Relaxed structures from a DFT study of In on Si's site at the 30° Shockley partial in Si (Fd-3m)

They can include metastable forms and reference structures, such as a clean host or a free molecule. Learned potentials proposed many of the starting structures, and made any amorphous part.

The defect in the dipole's cell (InSi575, charge +1), relaxed in r2SCAN:
576
Lattice="20.5541 -18.8822 0.9265 19.5229 18.8822 -0.7957 0 0 15.3992" pbc="T T T"
Si 11.994 9.024 -0.318
Si 27.566 9.829 -0.266
Si 16.501 5.887 -0.151
Si 25.386 6.67 -0.173
Si 25.362 9.02 -0.184
Si 14.235 9.8 -0.2
Si 14.261 12.167 -0.178
Si 16.552 3.53 -0.083
Si 23.23 3.527 -0.067
Si 23.175 5.882 -0.122
Si 18.727 6.665 -0.123
Si 18.707 9.024 -0.14
Si 20.93 9.806 -0.136
Si 20.938 12.164 -0.109
Si 16.5 12.95 -0.118
Si 23.156 12.951 -0.136
Si 23.192 15.308 -0.069
Si 21.02 2.74 -0.043
Si 16.564 15.311 -0.042
Si 18.804 16.106 -0.019
Si 12.378 -0.409 0.141
Si 18.915 -0.396 0.084
Si 14.55 0.39 0.069
Si 21.122 0.385 0.064
Si 12.42 -2.776 0.266
Si 25.754 -2.755 0.26
Si 28.085 -6.674 0.407
Si 10.286 -6.032 0.435
Si 10.281 -3.724 0.434
Si 30.321 -5.852 0.511
Si 30.315 -3.467 0.453
Si 8.045 -6.721 0.552
Si 5.875 -2.768 0.665
Si 32.588 -2.725 0.823
Si 5.954 -0.389 0.841
Si 3.79 0.413 0.934
Si 39.566 -0.41 1.064
Si 37.378 0.401 1.122
Si 4.064 2.767 1.161
Si 6.332 3.531 1.24
Si 32.812 -0.381 1.262
Si 6.378 5.894 1.319
Si 33.115 3.605 1.434
Si 33.133 5.947 1.482
Si 8.628 6.643 1.519
Si 28.689 6.749 1.63
Si 28.68 9.08 1.643
Si 10.878 9.831 1.582
Si 9.186 -0.622 1.712
Si 10.95 2.694 1.68
Si 30.902 2.882 1.661
Si 13.138 5.877 1.681
Si 26.502 5.9 1.747
Si 15.359 9.024 1.737
Si 24.253 9.801 1.75
Si 13.174 3.515 1.763
Si 26.548 3.544 1.798
Si 19.844 5.881 1.812
Si 15.369 6.662 1.76
Si 22.061 6.663 1.802
Si 22.037 9.018 1.787
Si 17.59 9.806 1.782
Si 17.607 12.167 1.81
Si 24.252 12.151 1.772
Si 19.835 12.952 1.825
Si 17.68 2.744 1.865
Si 24.347 2.744 1.863
Si 19.898 3.525 1.871
Si 19.891 15.311 1.899
Si 22.114 16.108 1.879
Si 15.594 -0.397 2.043
Si 22.254 -0.403 1.993
Si 28.82 -0.386 1.964
Si 11.245 0.369 2.038
Si 17.8 0.391 2.005
Si 24.452 0.387 1.965
Si 17.967 -16.113 2.099
Si 20.19 -15.316 2.076
Si 20.175 -3.535 2.117
Si 15.724 -2.751 2.13
Si 22.394 -2.756 2.124
Si 20.242 -12.958 2.154
Si 15.821 -12.156 2.206
Si 22.471 -12.177 2.169
Si 15.821 -9.805 2.232
Si 22.488 -9.817 2.199
Si 18.037 -9.024 2.195
Si 24.721 -9.043 2.246
Si 18.014 -6.67 2.183
Si 24.709 -6.681 2.226
Si 13.569 -5.9 2.245
Si 20.232 -5.891 2.173
Si 13.525 -3.547 2.194
Si 26.9 -3.534 2.226
Si 26.941 -5.897 2.305
Si 9.168 -2.881 2.325
Si 29.125 -2.713 2.311
Si 30.883 0.617 2.258
Si 29.202 -9.859 2.404
Si 11.386 -9.059 2.352
Si 11.373 -6.721 2.372
Si 31.45 -6.67 2.467
Si 6.939 -5.95 2.496
Si 6.958 -3.613 2.541
Si 33.698 -5.911 2.659
Si 33.74 -3.545 2.732
Si 7.258 0.369 2.691
Si 36.009 -2.776 2.81
Si 2.726 -0.406 2.852
Si 0.538 0.402 2.905
Si 36.29 -0.421 3.026
Si 34.12 0.381 3.114
Si 7.478 2.707 3.149
Si 34.198 2.762 3.311
Si 32.028 6.717 3.427
Si 9.748 3.432 3.536
Si 9.755 5.822 3.478
Si 11.995 9.024 3.534
Si 29.794 3.72 3.555
Si 29.785 6.031 3.55
Si 11.99 6.644 3.579
Si 14.232 9.807 3.648
Si 27.574 9.831 3.591
Si 14.318 2.737 3.73
Si 27.655 2.768 3.725
Si 16.497 5.881 3.701
Si 23.18 5.885 3.728
Si 18.722 6.664 3.729
Si 25.39 6.678 3.678
Si 18.707 9.022 3.71
Si 25.365 9.029 3.667
Si 20.93 9.807 3.714
Si 14.253 12.177 3.671
Si 20.944 12.166 3.74
Si 16.494 12.951 3.735
Si 23.166 12.952 3.713
Si 21.025 2.742 3.807
Si 16.545 3.524 3.77
Si 23.233 3.53 3.783
Si 16.547 15.312 3.812
Si 23.217 15.311 3.777
Si 18.786 16.106 3.832
Si 18.944 -0.396 3.925
Si 25.524 -0.401 3.924
Si 21.145 0.388 3.909
Si 27.7 0.399 3.863
Si 21.278 -16.112 3.997
Si 16.881 -15.313 4.043
Si 23.518 -15.318 4.018
Si 19.054 -2.75 4.031
Si 12.224 -0.425 4.048
Si 14.438 0.387 3.951
Si 16.917 -12.956 4.114
Si 23.578 -12.959 4.097
Si 19.137 -12.17 4.086
Si 19.146 -9.812 4.117
Si 21.37 -9.033 4.121
Si 21.351 -6.675 4.107
Si 16.901 -5.89 4.108
Si 23.578 -5.9 4.135
Si 16.846 -3.537 4.055
Si 23.525 -3.543 4.071
Si 12.413 -2.771 4.124
Si 25.746 -2.749 4.113
Si 25.82 -12.187 4.161
Si 12.507 -9.832 4.247
Si 25.846 -9.821 4.184
Si 14.712 -9.026 4.166
Si 14.691 -6.676 4.158
Si 28.087 -9.044 4.301
Si 28.094 -6.665 4.255
Si 10.242 -5.909 4.293
Si 10.222 -3.549 4.299
Si 30.344 -3.458 4.295
Si 8.039 -6.71 4.409
Si 30.333 -5.847 4.353
Si 5.918 -2.787 4.508
Si 6.137 -0.426 4.629
Si 32.63 -2.739 4.655
Si 3.931 0.396 4.737
Si 30.935 0.613 4.725
Si 39.503 -0.408 4.942
Si 32.992 -0.407 5.013
Si 37.312 0.397 5.004
Si 4.084 2.758 5.001
Si 6.347 3.521 5.074
Si 6.387 5.888 5.16
Si 33.135 3.611 5.257
Si 33.14 5.949 5.329
Si 30.932 2.867 5.384
Si 8.633 6.643 5.364
Si 10.877 9.837 5.431
Si 10.922 2.681 5.545
Si 13.128 5.867 5.535
Si 28.693 6.735 5.507
Si 28.683 9.07 5.504
Si 13.158 3.5 5.618
Si 26.499 5.901 5.599
Si 15.363 6.656 5.609
Si 15.357 9.019 5.583
Si 22.036 9.018 5.637
Si 17.589 9.803 5.631
Si 24.251 9.799 5.602
Si 24.246 12.149 5.629
Si 28.99 -0.358 5.714
Si 17.684 2.746 5.712
Si 24.346 2.745 5.716
Si 19.901 3.527 5.72
Si 26.544 3.547 5.65
Si 19.845 5.883 5.661
Si 22.061 6.665 5.651
Si 17.61 12.164 5.656
Si 19.838 12.951 5.671
Si 19.894 15.31 5.739
Si 22.121 16.11 5.717
Si 17.823 0.393 5.831
Si 24.435 0.389 5.838
Si 20.182 -15.315 5.932
Si 15.627 -0.398 5.851
Si 22.241 -0.403 5.858
Si 17.957 -16.116 5.955
Si 20.237 -12.957 6.006
Si 22.467 -12.172 6.021
Si 22.489 -9.812 6.049
Si 18.038 -9.023 6.046
Si 18.013 -6.669 6.036
Si 20.231 -5.89 6.025
Si 13.53 -3.552 6.042
Si 20.175 -3.535 5.968
Si 15.728 -2.752 5.972
Si 22.392 -2.756 5.976
Si 11.088 0.351 5.988
Si 15.825 -12.152 6.052
Si 15.822 -9.803 6.083
Si 24.724 -9.035 6.097
Si 24.719 -6.671 6.074
Si 13.574 -5.905 6.086
Si 26.922 -3.514 6.07
Si 29.159 -2.693 6.144
Si 11.387 -9.065 6.176
Si 11.376 -6.727 6.173
Si 26.954 -5.882 6.15
Si 29.204 -9.857 6.252
Si 31.447 -6.663 6.319
Si 9.141 -2.869 6.304
Si 6.93 -5.947 6.354
Si 6.939 -3.612 6.423
Si 33.694 -5.907 6.515
Si 33.735 -3.54 6.598
Si 2.787 -0.404 6.645
Si 7.09 0.398 6.646
Si 35.997 -2.769 6.67
Si 0.596 0.401 6.708
Si 36.184 -0.405 6.912
Si 9.14 -0.618 6.959
Si 33.983 0.411 7.01
Si 7.448 2.725 7.02
Si 34.164 2.776 7.167
Si 9.747 5.828 7.331
Si 32.03 6.717 7.276
Si 9.732 3.441 7.393
Si 29.851 3.568 7.382
Si 29.824 5.922 7.384
Si 11.985 6.646 7.43
Si 11.993 9.026 7.382
Si 27.564 9.835 7.434
Si 16.5 5.888 7.55
Si 25.386 6.669 7.531
Si 25.362 9.02 7.517
Si 14.234 9.801 7.495
Si 14.26 12.166 7.513
Si 27.835 0.412 7.647
Si 14.33 2.737 7.576
Si 27.666 2.763 7.565
Si 16.551 3.531 7.618
Si 23.232 3.529 7.635
Si 23.175 5.883 7.578
Si 18.726 6.667 7.579
Si 18.706 9.025 7.562
Si 20.929 9.807 7.566
Si 20.936 12.165 7.593
Si 16.499 12.95 7.58
Si 23.155 12.952 7.566
Si 23.19 15.309 7.631
Si 25.625 -0.397 7.732
Si 21.022 2.74 7.658
Si 16.559 15.311 7.656
Si 18.8 16.107 7.676
Si 21.29 -16.113 7.838
Si 12.376 -0.408 7.842
Si 18.913 -0.397 7.785
Si 14.548 0.391 7.771
Si 21.119 0.385 7.766
Si 16.862 -15.317 7.896
Si 23.528 -15.321 7.858
Si 23.584 -12.961 7.94
Si 19.132 -12.172 7.938
Si 16.839 -3.533 7.906
Si 23.535 -3.537 7.916
Si 19.048 -2.75 7.881
Si 16.91 -12.957 7.965
Si 25.826 -12.193 8.005
Si 19.147 -9.813 7.967
Si 25.848 -9.825 8.031
Si 14.707 -9.029 8.017
Si 21.371 -9.031 7.971
Si 14.681 -6.678 8.01
Si 21.357 -6.673 7.954
Si 16.893 -5.888 7.959
Si 23.585 -5.895 7.982
Si 12.42 -2.775 7.966
Si 25.761 -2.747 7.957
Si 12.494 -9.818 8.097
Si 28.087 -9.045 8.149
Si 28.092 -6.664 8.105
Si 10.286 -6.031 8.135
Si 10.281 -3.723 8.135
Si 30.327 -5.84 8.206
Si 30.332 -3.449 8.151
Si 8.043 -6.717 8.252
Si 5.873 -2.767 8.367
Si 32.608 -2.728 8.52
Si 5.951 -0.387 8.543
Si 3.786 0.414 8.635
Si 39.572 -0.408 8.752
Si 37.388 0.399 8.798
Si 32.86 -0.387 8.925
Si 4.063 2.767 8.861
Si 6.331 3.531 8.94
Si 6.378 5.894 9.018
Si 33.114 3.6 9.131
Si 33.136 5.942 9.183
Si 8.627 6.644 9.218
Si 30.905 2.868 9.335
Si 28.699 6.733 9.308
Si 28.684 9.068 9.329
Si 10.876 9.836 9.28
Si 9.184 -0.622 9.414
Si 10.949 2.694 9.38
Si 13.137 5.878 9.381
Si 26.51 5.891 9.444
Si 15.357 9.028 9.436
Si 13.173 3.516 9.463
Si 26.564 3.534 9.505
Si 19.844 5.881 9.512
Si 15.368 6.665 9.459
Si 22.062 6.663 9.503
Si 22.038 9.018 9.488
Si 17.588 9.808 9.483
Si 24.253 9.8 9.45
Si 17.604 12.17 9.511
Si 24.251 12.151 9.473
Si 19.832 12.954 9.525
Si 28.853 -0.377 9.635
Si 24.479 0.386 9.645
Si 17.681 2.744 9.565
Si 24.359 2.742 9.559
Si 19.9 3.525 9.571
Si 19.884 15.313 9.598
Si 22.109 16.109 9.578
Si 15.594 -0.397 9.744
Si 22.272 -0.402 9.681
Si 11.243 0.37 9.739
Si 17.801 0.391 9.706
Si 17.964 -16.114 9.796
Si 20.187 -15.317 9.775
Si 20.178 -3.534 9.814
Si 15.725 -2.751 9.83
Si 22.398 -2.756 9.819
Si 30.931 0.598 9.815
Si 20.242 -12.959 9.852
Si 15.822 -12.156 9.905
Si 22.471 -12.177 9.867
Si 15.822 -9.805 9.931
Si 22.489 -9.817 9.898
Si 18.038 -9.023 9.893
Si 24.722 -9.041 9.944
Si 18.016 -6.669 9.881
Si 24.713 -6.679 9.923
Si 13.569 -5.901 9.943
Si 20.234 -5.89 9.871
Si 13.525 -3.547 9.893
Si 26.909 -3.528 9.921
Si 11.387 -9.061 10.049
Si 26.945 -5.892 10.002
Si 9.167 -2.88 10.026
Si 29.133 -2.702 10.007
Si 29.202 -9.857 10.102
Si 11.373 -6.723 10.07
Si 31.447 -6.663 10.167
Si 6.939 -5.951 10.197
Si 6.957 -3.613 10.242
Si 33.701 -5.923 10.354
Si 33.75 -3.563 10.428
Si 7.255 0.369 10.393
Si 36.011 -2.771 10.51
Si 2.719 -0.404 10.553
Si 0.528 0.401 10.605
Si 36.323 -0.417 10.707
Si 34.154 0.373 10.791
Si 7.476 2.708 10.849
Si 34.185 2.756 11.018
Si 32.029 6.715 11.126
Si 9.747 3.433 11.236
Si 29.81 3.716 11.249
Si 9.754 5.823 11.177
Si 29.785 6.025 11.234
Si 11.993 9.026 11.233
Si 11.989 6.646 11.279
Si 14.231 9.809 11.35
Si 27.58 9.817 11.284
Si 14.318 2.737 11.429
Si 27.673 2.75 11.433
Si 16.496 5.883 11.4
Si 23.185 5.881 11.425
Si 18.722 6.664 11.428
Si 25.397 6.672 11.375
Si 18.706 9.023 11.41
Si 25.368 9.024 11.365
Si 20.93 9.807 11.414
Si 14.25 12.179 11.375
Si 20.943 12.167 11.439
Si 16.49 12.955 11.437
Si 23.165 12.952 11.412
Si 21.03 2.741 11.504
Si 16.544 3.524 11.469
Si 23.241 3.525 11.48
Si 16.543 15.318 11.517
Si 23.213 15.312 11.476
Si 18.782 16.108 11.534
Si 18.955 -0.394 11.622
Si 25.537 -0.405 11.61
Si 21.161 0.386 11.602
Si 27.727 0.375 11.566
Si 21.274 -16.113 11.695
Si 16.869 -15.317 11.743
Si 23.515 -15.32 11.718
Si 19.059 -2.749 11.729
Si 12.224 -0.426 11.747
Si 14.438 0.387 11.651
Si 16.918 -12.956 11.813
Si 23.577 -12.961 11.796
Si 19.137 -12.171 11.784
Si 19.146 -9.811 11.815
Si 21.37 -9.034 11.819
Si 21.351 -6.675 11.804
Si 16.904 -5.888 11.807
Si 23.578 -5.903 11.832
Si 16.848 -3.535 11.754
Si 23.526 -3.544 11.766
Si 12.413 -2.771 11.823
Si 25.75 -2.756 11.81
Si 25.819 -12.189 11.86
Si 12.508 -9.834 11.945
Si 25.845 -9.823 11.883
Si 14.713 -9.025 11.865
Si 14.692 -6.674 11.856
Si 28.086 -9.045 12
Si 28.092 -6.666 11.954
Si 10.243 -5.912 11.992
Si 10.222 -3.551 11.998
Si 30.338 -3.445 12.001
Si 8.042 -6.72 12.105
Si 30.329 -5.837 12.055
Si 5.915 -2.788 12.208
Si 6.133 -0.427 12.33
Si 32.652 -2.778 12.358
Si 3.925 0.395 12.438
In 30.953 0.568 12.482
Si 39.494 -0.405 12.649
Si 33.207 -0.526 12.708
Si 37.298 0.395 12.713
Si 4.083 2.758 12.701
Si 6.345 3.521 12.774
Si 6.386 5.888 12.86
Si 33.138 3.647 12.962
Si 33.162 5.974 13.03
Si 30.927 3.001 13.142
Si 8.632 6.642 13.064
Si 10.875 9.837 13.131
Si 10.922 2.681 13.244
Si 13.128 5.868 13.233
Si 28.7 6.723 13.205
Si 28.686 9.06 13.203
Si 13.158 3.5 13.317
Si 26.55 3.542 13.345
Si 26.503 5.896 13.298
Si 15.362 6.657 13.309
Si 22.064 6.662 13.348
Si 15.356 9.021 13.284
Si 22.037 9.016 13.335
Si 17.588 9.804 13.33
Si 24.253 9.797 13.299
Si 24.248 12.147 13.327
Si 17.686 2.745 13.41
Si 24.35 2.742 13.416
Si 19.903 3.525 13.417
Si 19.847 5.881 13.359
Si 17.608 12.165 13.356
Si 19.837 12.952 13.371
Si 19.893 15.312 13.44
Si 22.12 16.11 13.417
Si 15.631 -0.398 13.548
Si 28.859 -0.446 13.505
Si 17.828 0.392 13.527
Si 24.452 0.386 13.534
Si 20.176 -15.319 13.632
Si 22.251 -0.402 13.556
Si 17.95 -16.117 13.654
Si 20.234 -12.961 13.705
Si 22.462 -12.179 13.72
Si 22.482 -9.821 13.749
Si 18.046 -9.014 13.745
Si 18.018 -6.662 13.735
Si 20.236 -5.887 13.724
Si 13.531 -3.552 13.741
Si 20.178 -3.532 13.667
Si 15.73 -2.752 13.671
Si 22.397 -2.755 13.674
Si 11.089 0.35 13.687
Si 15.841 -12.132 13.75
Si 15.832 -9.787 13.782
Si 24.714 -9.05 13.796
Si 24.701 -6.692 13.773
Si 13.575 -5.905 13.786
Si 26.891 -3.56 13.771
Si 11.388 -9.067 13.874
Si 11.377 -6.729 13.872
Si 26.931 -5.916 13.852
Si 29.111 -2.751 13.859
Si 29.203 -9.858 13.951
Si 31.442 -6.663 14.019
Si 9.142 -2.871 14.002
Si 6.933 -5.954 14.051
Si 6.94 -3.617 14.121
Si 33.69 -5.914 14.226
Si 33.737 -3.548 14.313
Si 2.781 -0.403 14.349
Si 7.092 0.398 14.344
Si 35.993 -2.766 14.379
Si 0.587 0.401 14.416
Si 36.176 -0.404 14.64
Si 9.141 -0.619 14.656
Si 33.965 0.41 14.737
Si 7.448 2.726 14.719
Si 34.156 2.779 14.864
Si 9.747 5.827 15.031
Si 32.03 6.722 14.975
Si 9.732 3.441 15.092
Si 29.832 3.605 15.119
Si 29.814 5.948 15.116
Si 11.985 6.645 15.129
Si 14.331 2.737 15.275
Si 27.658 2.763 15.27
Si 27.786 0.408 15.387
Si 21.288 -16.113 15.538
Si 25.591 -0.402 15.466
Si 16.857 -15.318 15.597
Si 23.527 -15.322 15.558
Si 23.581 -12.963 15.64
Si 19.131 -12.173 15.638
Si 16.84 -3.532 15.606
Si 23.528 -3.541 15.619
Si 19.05 -2.75 15.581
Si 16.91 -12.957 15.665
Si 25.824 -12.197 15.706
Si 19.146 -9.813 15.667
Si 25.845 -9.829 15.732
Si 14.708 -9.026 15.717
Si 21.37 -9.034 15.671
Si 14.681 -6.676 15.71
Si 21.353 -6.675 15.656
Si 16.894 -5.887 15.659
Si 23.58 -5.9 15.684
Si 12.494 -9.814 15.798
Si 28.084 -9.052 15.851
